Relaxed structures from a DFT study of these cases:
- a 2-atom Cu cluster on α-cristobalite SiO2(101) with 4.9 Si-CH3 per nm²
- a single Cu adatom on α-cristobalite SiO2(101) with 4.9 Si-CH3 per nm²
- a 3-atom Cu cluster on α-cristobalite SiO2(101) with 4.9 Si-CH3 per nm²
- a 4-atom Cu cluster on α-cristobalite SiO2(101) with 4.9 Si-CH3 per nm²
- a 5-atom Cu cluster on α-cristobalite SiO2(101) with 4.9 Si-CH3 per nm²
- a 6-atom Cu cluster on α-cristobalite SiO2(101) with 4.9 Si-CH3 per nm²

They can include metastable forms and reference structures, such as a clean host or a free molecule. Learned potentials proposed many of the starting structures, and made any amorphous part.

A slab (C8Cu4H32O56Si32), relaxed in r2SCAN+rVV10 with the first 40 atoms held:
132
Lattice="12.8567 0 0 -2.0524 12.6918 0 0 0 27.8" pbc="T T F"
H 7.08 2.814 2
H 3.353 5.987 2
H -0.375 9.16 2
H 8.755 12.333 2
H 1.73 0.184 2.474
H 10.859 3.357 2.474
H 7.132 6.53 2.474
H 3.405 9.703 2.474
O 5.86 1.102 3.332
O 2.133 4.275 3.332
O 11.262 7.448 3.332
O 7.535 10.621 3.332
Si 6.589 2.542 3.355
Si 2.862 5.715 3.355
Si -0.866 8.888 3.355
Si 8.264 12.061 3.355
Si 2.254 0.294 3.843
O 9.266 0.518 3.774
Si 11.383 3.467 3.843
O 5.539 3.691 3.774
Si 7.656 6.64 3.843
O 1.812 6.864 3.774
Si 3.929 9.813 3.843
O 10.942 10.037 3.774
O 0 2.816 3.898
O 9.129 5.989 3.898
O 5.402 9.162 3.898
O 1.675 12.335 3.898
Si 5.232 0.017 4.345
O 2.383 1.84 4.29
Si 1.505 3.19 4.345
O 11.512 5.013 4.29
Si 10.634 6.363 4.345
O 7.785 8.186 4.29
Si 6.907 9.536 4.345
O 4.058 11.359 4.29
O 7.806 2.577 4.414
O 4.078 5.75 4.414
O 0.351 8.923 4.414
O 9.48 12.096 4.414
Si 9.101 1.719 4.844
Si 5.376 4.892 4.843
Si 1.648 8.066 4.843
Si 10.776 11.238 4.845
O 10.408 2.671 4.864
O 6.68 5.846 4.864
O 2.955 9.015 4.866
O -0.775 12.191 4.867
O 5.285 0.681 5.82
O 1.558 3.791 5.843
O 10.678 6.989 5.835
O 6.941 10.157 5.836
O 8.888 1.124 6.325
O 5.162 4.298 6.324
O 1.442 7.481 6.337
O 10.572 10.642 6.337
Si 4.76 0.383 7.316
Si 1.037 3.549 7.348
O 9.391 5.282 7.35
Si 10.138 6.707 7.327
Si 6.438 9.902 7.347
O 1.983 11.632 7.267
O 0.251 2.142 7.421
O 5.708 8.466 7.418
O 0.042 4.766 7.725
O 11.002 0.603 7.818
Si 9.538 1.281 7.795
O 3.708 1.516 7.787
O 7.284 3.77 7.812
Si 5.817 4.446 7.793
O 3.56 6.97 7.84
Si 2.112 7.667 7.79
O 9.108 7.875 7.752
O -0.13 10.175 7.821
Si -1.609 10.809 7.792
O 5.403 11.058 7.778
O 9.7 2.835 8.22
O 5.965 5.997 8.227
O 2.256 9.21 8.233
O -1.512 12.351 8.246
Si 8.768 4.16 8.346
Si 1.366 10.576 8.338
O 5.974 0.414 8.384
Si 12.475 0.996 8.38
O 2.252 3.584 8.41
O 11.355 6.743 8.396
Si 5.057 7.336 8.386
O 7.7 9.979 8.366
O 4.862 3.684 8.841
Si 8.948 9.063 8.844
O 8.576 0.536 8.852
Si 3.556 2.722 8.871
Si -0.193 5.902 8.852
O 1.105 6.938 8.871
O 10.329 9.969 8.864
Si 5.223 12.256 8.865
C 1.419 11.301 10.032
C 12.378 1.513 10.146
C 8.694 4.74 10.095
C 4.969 7.879 10.142
H 2.185 12.076 10.103
H 7.847 5.415 10.226
H 11.538 2.194 10.292
H 4.112 8.543 10.29
H 0.455 11.75 10.279
H 9.595 5.272 10.406
H 0.425 2.017 10.49
C -0.356 5.189 10.537
H 5.861 8.409 10.475
Cu -1.237 9.232 10.517
C 3.358 2.14 10.603
H 11.716 4.431 10.56
H 7.881 7.698 10.577
Cu 0.856 7.984 10.609
C 8.687 8.432 10.55
C 5.021 11.62 10.578
H 2.574 1.391 10.711
H 4.207 10.901 10.669
H 12.215 0.639 10.781
H 8.551 3.893 10.77
H 0.582 4.714 10.833
H 4.815 7.021 10.801
H 1.623 10.54 10.792
H 9.594 7.952 10.937
H 5.942 11.127 10.898
H 4.29 1.701 10.964
H 8.436 9.245 11.235
H 3.117 2.986 11.252
H -0.592 5.957 11.279
H 4.827 12.439 11.274
Cu 0.038 8.996 12.412
Cu 2.18 8.073 12.543

A slab (C8Cu4H32O56Si32), relaxed in r2SCAN+rVV10 with the first 40 atoms held:
132
Lattice="12.8567 0 0 -2.0524 12.6918 0 0 0 27.8" pbc="T T F"
H 7.08 2.814 2
H 3.353 5.987 2
H -0.375 9.16 2
H 8.755 12.333 2
H 1.73 0.184 2.474
H 10.859 3.357 2.474
H 7.132 6.53 2.474
H 3.405 9.703 2.474
O 5.86 1.102 3.332
O 2.133 4.275 3.332
O 11.262 7.448 3.332
O 7.535 10.621 3.332
Si 6.589 2.542 3.355
Si 2.862 5.715 3.355
Si -0.866 8.888 3.355
Si 8.264 12.061 3.355
Si 2.254 0.294 3.843
O 9.266 0.518 3.774
Si 11.383 3.467 3.843
O 5.539 3.691 3.774
Si 7.656 6.64 3.843
O 1.812 6.864 3.774
Si 3.929 9.813 3.843
O 10.942 10.037 3.774
O 0 2.816 3.898
O 9.129 5.989 3.898
O 5.402 9.162 3.898
O 1.675 12.335 3.898
Si 5.232 0.017 4.345
O 2.383 1.84 4.29
Si 1.505 3.19 4.345
O 11.512 5.013 4.29
Si 10.634 6.363 4.345
O 7.785 8.186 4.29
Si 6.907 9.536 4.345
O 4.058 11.359 4.29
O 7.806 2.577 4.414
O 4.078 5.75 4.414
O 0.351 8.923 4.414
O 9.48 12.096 4.414
Si 9.101 1.72 4.843
Si 5.375 4.892 4.845
Si 1.648 8.066 4.845
Si 10.777 11.239 4.842
O 10.408 2.671 4.864
O 6.68 5.846 4.864
O 2.955 9.015 4.865
O -0.775 12.19 4.867
O 5.286 0.687 5.818
O 1.565 3.792 5.841
O 10.685 6.983 5.837
O 6.936 10.144 5.843
O 8.887 1.122 6.323
O 5.159 4.306 6.329
O 1.435 7.49 6.341
O 10.571 10.637 6.331
Si 4.757 0.395 7.313
Si 1.027 3.562 7.341
O 9.344 5.312 7.348
Si 10.127 6.717 7.325
O 1.983 11.641 7.263
O 0.224 2.167 7.415
O 5.678 8.482 7.447
Si 6.428 9.909 7.356
O 0.046 4.793 7.698
O 9.123 7.917 7.725
O 10.997 0.611 7.824
Si 9.537 1.297 7.791
O 3.702 1.527 7.778
O 7.265 3.778 7.833
Si 5.8 4.456 7.803
Si 2.08 7.674 7.808
O -0.129 10.188 7.822
Si -1.6 10.835 7.776
O 5.408 11.081 7.776
O 3.527 6.969 7.867
O 9.699 2.856 8.192
O 5.941 6.009 8.242
O 2.253 9.22 8.236
O -1.499 12.38 8.204
Si 8.755 4.172 8.345
Si 1.37 10.588 8.338
O 5.968 0.429 8.384
Si 12.472 1.011 8.379
O 2.234 3.585 8.414
O 11.323 6.726 8.415
Si 5.025 7.342 8.402
O 7.687 9.98 8.381
O 4.839 3.695 8.848
Si -0.203 5.904 8.848
Si 8.95 9.078 8.841
O 8.568 0.569 8.853
Si 3.539 2.724 8.871
O 1.057 6.975 8.886
O 10.32 10.02 8.861
Si 5.223 12.279 8.863
C 1.435 11.318 10.03
C 8.704 4.728 10.102
H 2.143 12.147 10.079
C 12.392 1.492 10.152
H 7.875 5.423 10.248
C 4.922 7.882 10.162
H 11.513 2.111 10.344
H 4.088 8.577 10.283
H 0.453 11.693 10.336
H 9.62 5.231 10.416
H 0.415 2.042 10.486
H 11.751 4.349 10.509
C -0.353 5.139 10.512
H 5.824 8.384 10.513
C 8.736 8.412 10.539
C 3.339 2.13 10.6
H 7.908 7.702 10.576
Cu 0.341 8.185 10.584
Cu -1.497 9.814 10.612
C 5.029 11.644 10.576
H 2.564 1.372 10.706
H 4.214 10.925 10.663
H 12.312 0.589 10.77
H 8.542 3.873 10.762
H 0.602 4.691 10.799
H 4.734 7.025 10.813
H 1.714 10.567 10.772
H 9.64 7.888 10.865
H 5.953 11.154 10.894
H 4.276 1.704 10.964
H 3.087 2.97 11.251
H -0.622 5.876 11.274
H 8.544 9.211 11.258
H 4.833 12.463 11.271
Cu -0.301 9.373 12.435
Cu 11.045 11.153 12.522

A slab (C8Cu4H32O56Si32), relaxed in PBEsol with the first 40 atoms held:
132
Lattice="12.8567 0 0 -2.0524 12.6918 0 0 0 27.8" pbc="T T F"
H 7.08 2.814 2
H 3.353 5.987 2
H -0.375 9.16 2
H 8.755 12.333 2
H 1.73 0.184 2.474
H 10.859 3.357 2.474
H 7.132 6.53 2.474
H 3.405 9.703 2.474
O 5.86 1.102 3.332
O 2.133 4.275 3.332
O 11.262 7.448 3.332
O 7.535 10.621 3.332
Si 6.589 2.542 3.355
Si 2.862 5.715 3.355
Si -0.866 8.888 3.355
Si 8.264 12.061 3.355
Si 2.254 0.294 3.843
O 9.266 0.518 3.774
Si 11.383 3.467 3.843
O 5.539 3.691 3.774
Si 7.656 6.64 3.843
O 1.812 6.864 3.774
Si 3.929 9.813 3.843
O 10.942 10.037 3.774
O 0 2.816 3.898
O 9.129 5.989 3.898
O 5.402 9.162 3.898
O 1.675 12.335 3.898
Si 5.232 0.017 4.345
O 2.383 1.84 4.29
Si 1.505 3.19 4.345
O 11.512 5.013 4.29
Si 10.634 6.363 4.345
O 7.785 8.186 4.29
Si 6.907 9.536 4.345
O 4.058 11.359 4.29
O 7.806 2.577 4.414
O 4.078 5.75 4.414
O 0.351 8.923 4.414
O 9.48 12.096 4.414
Si 9.106 1.719 4.856
O 10.415 2.674 4.881
Si 5.378 4.892 4.854
O 6.686 5.848 4.882
Si 1.652 8.065 4.855
O 2.96 9.02 4.883
Si 10.783 11.24 4.852
O -0.767 12.196 4.881
O 5.273 0.631 5.853
O 1.549 3.792 5.855
O 10.661 6.972 5.857
O 6.942 10.137 5.859
O 8.892 1.129 6.347
O 5.16 4.295 6.343
O 1.432 7.481 6.349
O 10.588 10.638 6.339
Si 4.737 0.353 7.356
O 0.24 2.096 7.395
Si 1.005 3.52 7.358
O 9.373 5.24 7.364
Si 10.123 6.673 7.358
O 5.627 8.428 7.373
Si 6.388 9.856 7.357
O 1.937 11.605 7.368
Si 9.535 1.263 7.83
O 3.689 1.507 7.796
Si 5.802 4.434 7.826
O -0.028 4.699 7.766
Si 2.074 7.613 7.832
O 9.072 7.824 7.814
Si -1.641 10.797 7.826
O 5.354 11.025 7.789
O 10.998 0.568 7.87
O 7.262 3.734 7.873
O 3.53 6.907 7.882
O -0.175 10.106 7.907
O 9.69 2.81 8.303
O 5.965 5.985 8.281
O 2.245 9.161 8.301
O -1.478 12.344 8.278
Si 12.483 0.979 8.413
O 2.209 3.559 8.449
Si 8.752 4.143 8.398
Si 5.024 7.314 8.398
Si 1.325 10.505 8.395
O 5.939 0.385 8.45
O 11.326 6.706 8.452
O 7.586 9.874 8.46
O 10.214 10.032 8.84
O 8.562 0.502 8.876
Si 3.527 2.704 8.896
O 4.828 3.683 8.88
Si -0.199 5.869 8.887
O 1.097 6.86 8.885
Si 8.925 9.048 8.877
Si 5.207 12.22 8.893
C 8.683 4.763 10.136
C 4.971 7.897 10.149
C 1.342 11.14 10.147
C 12.422 1.524 10.173
H 7.912 5.546 10.212
H 4.18 8.654 10.266
H 11.542 2.161 10.352
H 0.362 11.656 10.374
H 2.115 11.896 10.354
H 0.465 2.084 10.471
H 9.64 5.19 10.47
H 5.922 8.35 10.467
C 3.354 2.089 10.627
C -0.335 5.17 10.594
C 8.841 8.5 10.649
C 5.032 11.601 10.621
H 2.544 1.353 10.743
H 11.705 4.436 10.676
H 4.201 10.891 10.735
H 12.35 0.63 10.829
H 8.409 3.948 10.824
H 4.741 7.058 10.823
H 9.763 7.871 10.848
H 1.548 10.26 10.826
H 0.611 4.672 10.86
H 5.96 11.095 10.929
H 4.296 1.62 10.952
H 7.986 7.879 10.951
Cu -0.305 7.949 11.205
H 3.152 2.931 11.307
H 8.808 9.425 11.296
H 4.866 12.443 11.311
H -0.527 5.951 11.373
Cu -0.178 10.265 11.486
Cu 10.671 9.262 11.696
Cu 10.896 11.484 12.392

A slab (C8Cu4H32O56Si32), relaxed in rev-vdW-DF2 with the first 40 atoms held:
132
Lattice="12.8567 0 0 -2.0524 12.6918 0 0 0 27.8" pbc="T T F"
H 7.08 2.814 2
H 3.353 5.987 2
H -0.375 9.16 2
H 8.755 12.333 2
H 1.73 0.184 2.474
H 10.859 3.357 2.474
H 7.132 6.53 2.474
H 3.405 9.703 2.474
O 5.86 1.102 3.332
O 2.133 4.275 3.332
O 11.262 7.448 3.332
O 7.535 10.621 3.332
Si 6.589 2.542 3.355
Si 2.862 5.715 3.355
Si -0.866 8.888 3.355
Si 8.264 12.061 3.355
Si 2.254 0.294 3.843
O 9.266 0.518 3.774
Si 11.383 3.467 3.843
O 5.539 3.691 3.774
Si 7.656 6.64 3.843
O 1.812 6.864 3.774
Si 3.929 9.813 3.843
O 10.942 10.037 3.774
O 0 2.816 3.898
O 9.129 5.989 3.898
O 5.402 9.162 3.898
O 1.675 12.335 3.898
Si 5.232 0.017 4.345
O 2.383 1.84 4.29
Si 1.505 3.19 4.345
O 11.512 5.013 4.29
Si 10.634 6.363 4.345
O 7.785 8.186 4.29
Si 6.907 9.536 4.345
O 4.058 11.359 4.29
O 7.806 2.577 4.414
O 4.078 5.75 4.414
O 0.351 8.923 4.414
O 9.48 12.096 4.414
Si 9.103 1.716 4.86
O 10.416 2.672 4.892
Si 5.376 4.889 4.86
O 6.688 5.846 4.892
Si 1.649 8.062 4.861
O 2.962 9.02 4.892
Si 10.781 11.236 4.859
O -0.765 12.194 4.892
O 1.558 3.813 5.85
O 5.274 0.641 5.854
O 10.669 6.981 5.857
O 6.946 10.146 5.861
O 8.873 1.104 6.344
O 5.148 4.274 6.343
O 1.419 7.462 6.35
O 10.574 10.624 6.346
O 0.255 2.078 7.345
Si 0.997 3.522 7.345
Si 4.731 0.354 7.356
O 9.377 5.24 7.361
Si 10.123 6.681 7.358
O 5.637 8.421 7.372
Si 6.387 9.86 7.359
O 1.941 11.595 7.359
O 11.005 0.536 7.831
Si 9.541 1.239 7.819
O 3.665 1.497 7.797
O 7.27 3.703 7.849
Si 5.808 4.409 7.822
O -0.061 4.685 7.753
Si 2.075 7.583 7.832
O 9.057 7.831 7.799
Si -1.64 10.775 7.831
O 5.337 11.022 7.789
O 3.538 6.877 7.854
O -0.173 10.074 7.896
O 9.714 2.794 8.272
O 5.986 5.967 8.265
O 2.26 9.14 8.29
O -1.463 12.329 8.277
Si 12.491 0.968 8.372
Si 8.762 4.121 8.38
Si 5.031 7.292 8.385
Si 1.332 10.481 8.379
O 5.932 0.392 8.459
O 2.195 3.563 8.451
O 11.321 6.722 8.463
O 7.585 9.89 8.469
O 8.57 0.49 8.883
Si 3.513 2.701 8.9
O 4.829 3.667 8.884
Si -0.211 5.855 8.89
O 1.097 6.834 8.885
Si 8.92 9.044 8.882
O 10.225 10.015 8.865
Si 5.201 12.219 8.9
C 12.387 1.564 10.12
C 8.669 4.713 10.135
C 4.947 7.858 10.148
C 1.311 11.115 10.139
H 7.87 5.463 10.229
H 11.51 2.213 10.25
H 4.134 8.588 10.27
H 0.356 11.673 10.302
H 0.422 2.117 10.443
H 2.127 11.81 10.379
H 9.606 5.164 10.486
H 5.878 8.329 10.489
C 3.333 2.078 10.633
C -0.371 5.162 10.596
C 8.811 8.444 10.642
C 5.032 11.589 10.631
H 2.525 1.341 10.74
H 11.695 4.406 10.675
H 4.216 10.862 10.74
H 12.271 0.689 10.79
H 8.422 3.87 10.8
H 4.732 7 10.804
H 1.416 10.225 10.815
H 0.58 4.703 10.904
H 7.996 7.745 10.866
H 9.762 7.9 10.873
H 5.968 11.1 10.939
H 4.273 1.61 10.96
H 3.122 2.915 11.317
H -0.599 5.978 11.309
H 8.673 9.334 11.304
H 4.847 12.424 11.325
Cu -0.278 10.431 11.741
Cu 10.597 9.327 12.011
Cu -0.246 8.107 12.171
Cu 10.658 11.665 12.37

A slab (C8Cu4H32O56Si32), relaxed in PBEsol with the first 40 atoms held:
132
Lattice="12.8567 0 0 -2.0524 12.6918 0 0 0 27.8" pbc="T T F"
H 7.08 2.814 2
H 3.353 5.987 2
H -0.375 9.16 2
H 8.755 12.333 2
H 1.73 0.184 2.474
H 10.859 3.357 2.474
H 7.132 6.53 2.474
H 3.405 9.703 2.474
O 5.86 1.102 3.332
O 2.133 4.275 3.332
O 11.262 7.448 3.332
O 7.535 10.621 3.332
Si 6.589 2.542 3.355
Si 2.862 5.715 3.355
Si -0.866 8.888 3.355
Si 8.264 12.061 3.355
Si 2.254 0.294 3.843
O 9.266 0.518 3.774
Si 11.383 3.467 3.843
O 5.539 3.691 3.774
Si 7.656 6.64 3.843
O 1.812 6.864 3.774
Si 3.929 9.813 3.843
O 10.942 10.037 3.774
O 0 2.816 3.898
O 9.129 5.989 3.898
O 5.402 9.162 3.898
O 1.675 12.335 3.898
Si 5.232 0.017 4.345
O 2.383 1.84 4.29
Si 1.505 3.19 4.345
O 11.512 5.013 4.29
Si 10.634 6.363 4.345
O 7.785 8.186 4.29
Si 6.907 9.536 4.345
O 4.058 11.359 4.29
O 7.806 2.577 4.414
O 4.078 5.75 4.414
O 0.351 8.923 4.414
O 9.48 12.096 4.414
Si 9.105 1.719 4.856
O 10.415 2.673 4.881
Si 5.379 4.891 4.855
O 6.686 5.849 4.881
Si 1.652 8.066 4.854
O 2.962 9.017 4.883
Si 10.779 11.238 4.857
O -0.769 12.192 4.884
O 5.288 0.672 5.834
O 10.677 6.982 5.848
O 1.556 3.785 5.856
O 6.938 10.147 5.85
O 8.89 1.13 6.348
O 5.161 4.304 6.347
O 1.443 7.484 6.358
O 10.569 10.649 6.359
Si 4.762 0.38 7.339
O 1.977 11.628 7.302
Si 1.042 3.55 7.373
O 9.392 5.277 7.392
Si 10.141 6.705 7.351
Si 6.442 9.901 7.372
O 0.247 2.144 7.463
O 5.712 8.461 7.467
O 0.05 4.778 7.75
Si 9.539 1.284 7.827
O 3.705 1.521 7.802
O 7.287 3.755 7.845
Si 5.822 4.446 7.823
Si 2.12 7.673 7.817
O 9.106 7.879 7.775
O -0.127 10.16 7.842
Si -1.605 10.813 7.82
O 5.4 11.059 7.802
O 11.004 0.591 7.856
O 3.564 6.957 7.876
O 9.715 2.835 8.276
O 5.98 5.995 8.283
O 2.276 9.216 8.274
O -1.498 12.354 8.297
O 5.971 0.42 8.424
Si 12.474 0.998 8.434
O 2.257 3.596 8.445
Si 8.766 4.159 8.401
O 11.36 6.758 8.426
Si 5.058 7.333 8.445
O 7.708 9.995 8.395
Si 1.364 10.575 8.388
O 8.579 0.539 8.896
Si 3.559 2.718 8.904
O 4.87 3.684 8.886
Si -0.19 5.907 8.893
O 1.113 6.951 8.917
Si 8.949 9.062 8.882
O 10.337 9.972 8.906
Si 5.223 12.252 8.904
C 1.404 11.28 10.091
C 12.375 1.508 10.204
C 8.683 4.727 10.155
C 4.96 7.856 10.208
H 2.183 12.052 10.18
H 11.573 2.249 10.337
H 7.858 5.447 10.274
H 0.432 11.733 10.333
H 4.131 8.57 10.352
H 9.611 5.216 10.488
Cu -1.251 9.23 10.537
H 0.457 1.95 10.568
C 3.36 2.132 10.639
H 11.691 4.47 10.63
C -0.35 5.208 10.587
H 7.878 7.705 10.638
Cu 0.844 7.988 10.631
H 5.885 8.329 10.567
C 8.691 8.448 10.598
C 5.022 11.626 10.624
H 2.561 1.385 10.746
H 4.183 10.922 10.726
H 12.141 0.634 10.832
H 8.484 3.872 10.82
H 1.595 10.492 10.845
H 0.585 4.705 10.878
H 4.742 6.988 10.851
H 5.942 11.107 10.939
H 4.298 1.678 10.996
H 9.614 7.974 10.986
H 3.131 2.987 11.296
H -0.553 6.006 11.326
H 8.442 9.277 11.279
H 4.855 12.462 11.32
Cu 0.013 8.998 12.435
Cu 2.168 8.122 12.569

A slab (C8Cu4H32O56Si32), relaxed in rev-vdW-DF2 with the first 40 atoms held:
132
Lattice="12.8567 0 0 -2.0524 12.6918 0 0 0 27.8" pbc="T T F"
H 7.08 2.814 2
H 3.353 5.987 2
H -0.375 9.16 2
H 8.755 12.333 2
H 1.73 0.184 2.474
H 10.859 3.357 2.474
H 7.132 6.53 2.474
H 3.405 9.703 2.474
O 5.86 1.102 3.332
O 2.133 4.275 3.332
O 11.262 7.448 3.332
O 7.535 10.621 3.332
Si 6.589 2.542 3.355
Si 2.862 5.715 3.355
Si -0.866 8.888 3.355
Si 8.264 12.061 3.355
Si 2.254 0.294 3.843
O 9.266 0.518 3.774
Si 11.383 3.467 3.843
O 5.539 3.691 3.774
Si 7.656 6.64 3.843
O 1.812 6.864 3.774
Si 3.929 9.813 3.843
O 10.942 10.037 3.774
O 0 2.816 3.898
O 9.129 5.989 3.898
O 5.402 9.162 3.898
O 1.675 12.335 3.898
Si 5.232 0.017 4.345
O 2.383 1.84 4.29
Si 1.505 3.19 4.345
O 11.512 5.013 4.29
Si 10.634 6.363 4.345
O 7.785 8.186 4.29
Si 6.907 9.536 4.345
O 4.058 11.359 4.29
O 7.806 2.577 4.414
O 4.078 5.75 4.414
O 0.351 8.923 4.414
O 9.48 12.096 4.414
Si 9.103 1.716 4.861
O 10.416 2.673 4.891
Si 5.377 4.888 4.861
O 6.688 5.847 4.891
Si 1.649 8.062 4.862
O 2.963 9.015 4.893
Si 10.778 11.234 4.865
O -0.768 12.192 4.893
O 5.286 0.686 5.833
O 10.679 6.993 5.848
O 6.941 10.164 5.847
O 1.564 3.792 5.856
O 8.877 1.11 6.347
O 5.149 4.283 6.347
O 1.426 7.471 6.365
O 10.566 10.624 6.361
Si 4.748 0.389 7.337
Si 10.13 6.716 7.349
O 1.97 11.627 7.287
Si 1.032 3.556 7.368
O 9.39 5.277 7.382
O 5.693 8.459 7.43
Si 6.423 9.907 7.363
O 0.246 2.14 7.459
O 0.023 4.782 7.726
O 11.01 0.559 7.835
Si 9.546 1.264 7.821
O 3.681 1.524 7.806
O 7.291 3.729 7.829
Si 5.826 4.431 7.819
Si 2.113 7.652 7.824
O 9.081 7.883 7.768
Si -1.607 10.786 7.827
O 5.368 11.062 7.791
O 3.559 6.925 7.865
O -0.128 10.122 7.857
O 9.736 2.823 8.254
O 5.999 5.989 8.257
O 2.29 9.202 8.273
O -1.471 12.34 8.274
O 5.955 0.431 8.432
Si 12.483 0.974 8.419
Si 8.774 4.142 8.384
O 11.343 6.77 8.44
Si 5.06 7.321 8.417
O 7.675 9.998 8.408
Si 1.37 10.562 8.373
O 2.241 3.613 8.455
O 8.578 0.533 8.898
Si 3.545 2.728 8.913
O 4.869 3.684 8.893
Si -0.208 5.9 8.888
O 1.104 6.94 8.935
Si 8.929 9.067 8.885
O 10.316 9.976 8.917
Si 5.21 12.255 8.903
C 8.673 4.696 10.15
C 1.411 11.286 10.077
C 12.359 1.453 10.203
C 4.955 7.855 10.183
H 2.213 12.031 10.17
H 7.831 5.391 10.277
H 4.107 8.54 10.326
H 0.454 11.781 10.297
H 11.529 2.159 10.352
H 9.585 5.201 10.496
H 5.861 8.361 10.539
H 0.419 1.919 10.587
H 11.69 4.378 10.56
C -0.379 5.144 10.564
H 7.854 7.665 10.605
C 8.652 8.42 10.593
C 5.023 11.613 10.626
C 3.348 2.143 10.655
Cu 0.905 7.926 10.744
Cu -1.206 9.223 10.725
H 4.21 10.882 10.725
H 12.152 0.556 10.807
H 2.559 1.388 10.766
H 8.493 3.827 10.802
H 4.771 6.982 10.829
H 1.561 10.51 10.844
H 0.566 4.662 10.855
H 5.96 11.127 10.939
H 4.29 1.705 11.016
H 9.57 7.954 10.993
H 3.106 2.998 11.306
H -0.627 5.897 11.328
H 8.373 9.233 11.279
H 4.827 12.439 11.326
Cu 0.085 8.891 12.616
Cu 2.213 7.864 12.731

A slab (C8Cu5H32O56Si32, net moment 1 μB), relaxed in r2SCAN+rVV10 with the first 40 atoms held:
133
Lattice="12.8567 0 0 -2.0524 12.6918 0 0 0 27.8" pbc="T T F"
H 7.08 2.814 2
H 3.353 5.987 2
H -0.375 9.16 2
H 8.755 12.333 2
H 1.73 0.184 2.474
H 10.859 3.357 2.474
H 7.132 6.53 2.474
H 3.405 9.703 2.474
O 5.86 1.102 3.332
O 2.133 4.275 3.332
O 11.262 7.448 3.332
O 7.535 10.621 3.332
Si 6.589 2.542 3.355
Si 2.862 5.715 3.355
Si -0.866 8.888 3.355
Si 8.264 12.061 3.355
Si 2.254 0.294 3.843
O 9.266 0.518 3.774
Si 11.383 3.467 3.843
O 5.539 3.691 3.774
Si 7.656 6.64 3.843
O 1.812 6.864 3.774
Si 3.929 9.813 3.843
O 10.942 10.037 3.774
O 0 2.816 3.898
O 9.129 5.989 3.898
O 5.402 9.162 3.898
O 1.675 12.335 3.898
Si 5.232 0.017 4.345
O 2.383 1.84 4.29
Si 1.505 3.19 4.345
O 11.512 5.013 4.29
Si 10.634 6.363 4.345
O 7.785 8.186 4.29
Si 6.907 9.536 4.345
O 4.058 11.359 4.29
O 7.806 2.577 4.414
O 4.078 5.75 4.414
O 0.351 8.923 4.414
O 9.48 12.096 4.414
Si 9.102 1.719 4.841
Si 5.376 4.894 4.841
Si 1.648 8.066 4.842
Si 10.777 11.239 4.843
O 10.408 2.67 4.867
O 6.681 5.846 4.866
O 2.953 9.019 4.867
O -0.773 12.191 4.866
O 5.282 0.62 5.846
O 1.549 3.813 5.841
O 10.68 6.978 5.843
O 6.95 10.156 5.841
O 8.872 1.115 6.316
O 5.169 4.296 6.324
O 1.437 7.464 6.322
O 10.568 10.644 6.326
Si 4.762 0.354 7.348
O 0.283 2.086 7.334
Si 1.014 3.522 7.335
Si 10.152 6.703 7.343
Si 6.423 9.882 7.341
O 9.402 5.275 7.364
O 5.668 8.455 7.357
O 1.951 11.625 7.404
O 11.009 0.574 7.763
Si 9.548 1.26 7.774
O 3.728 1.529 7.752
O 7.288 3.763 7.823
Si 5.832 4.455 7.787
O -0.026 4.67 7.787
O 3.56 6.93 7.814
Si 2.094 7.605 7.789
O 9.117 7.864 7.773
O -0.172 10.111 7.819
Si -1.639 10.79 7.797
O 5.387 11.042 7.776
O 9.708 2.812 8.201
O 5.984 6.004 8.223
O 2.241 9.156 8.232
O -1.486 12.339 8.241
Si 12.484 0.975 8.323
Si 8.783 4.141 8.346
Si 5.047 7.329 8.344
O 5.973 0.404 8.421
O 2.23 3.556 8.412
O 11.368 6.731 8.414
O 7.637 9.908 8.411
Si 1.312 10.484 8.364
O 8.593 0.514 8.839
Si 3.565 2.734 8.821
O 4.855 3.709 8.839
O 1.131 6.843 8.835
O 10.255 10.031 8.843
Si -0.176 5.882 8.862
Si 8.953 9.062 8.861
Si 5.237 12.241 8.864
C 12.339 1.595 10.048
H 11.518 2.312 10.116
C 8.716 4.693 10.105
C 4.959 7.903 10.095
C 1.211 11.019 10.131
H 7.887 5.39 10.244
H 4.136 8.612 10.206
H 0.361 11.695 10.268
H 0.385 2.104 10.403
H 9.63 5.195 10.424
H 5.873 8.4 10.421
H 2.634 1.267 10.527
C 3.405 2.062 10.54
H 2.109 11.532 10.48
C -0.334 5.269 10.595
C 8.78 8.428 10.58
C 5.061 11.617 10.586
H 12.133 0.78 10.749
H 11.714 4.55 10.726
H 7.976 7.7 10.678
H 4.247 10.9 10.69
H 8.551 3.837 10.764
H 4.769 7.062 10.765
H 1.046 10.148 10.771
H 4.346 1.621 10.874
H 0.601 4.773 10.886
H 9.71 7.943 10.885
H 5.985 11.122 10.893
H 3.134 2.9 11.215
H -0.498 6.101 11.283
H 8.589 9.248 11.276
H 4.882 12.442 11.279
Cu 1.959 1.716 12.305
Cu -0.532 12.172 12.843
Cu 0.423 3.379 13.052
Cu 0.114 1.124 13.572
Cu 11.273 2.62 13.92
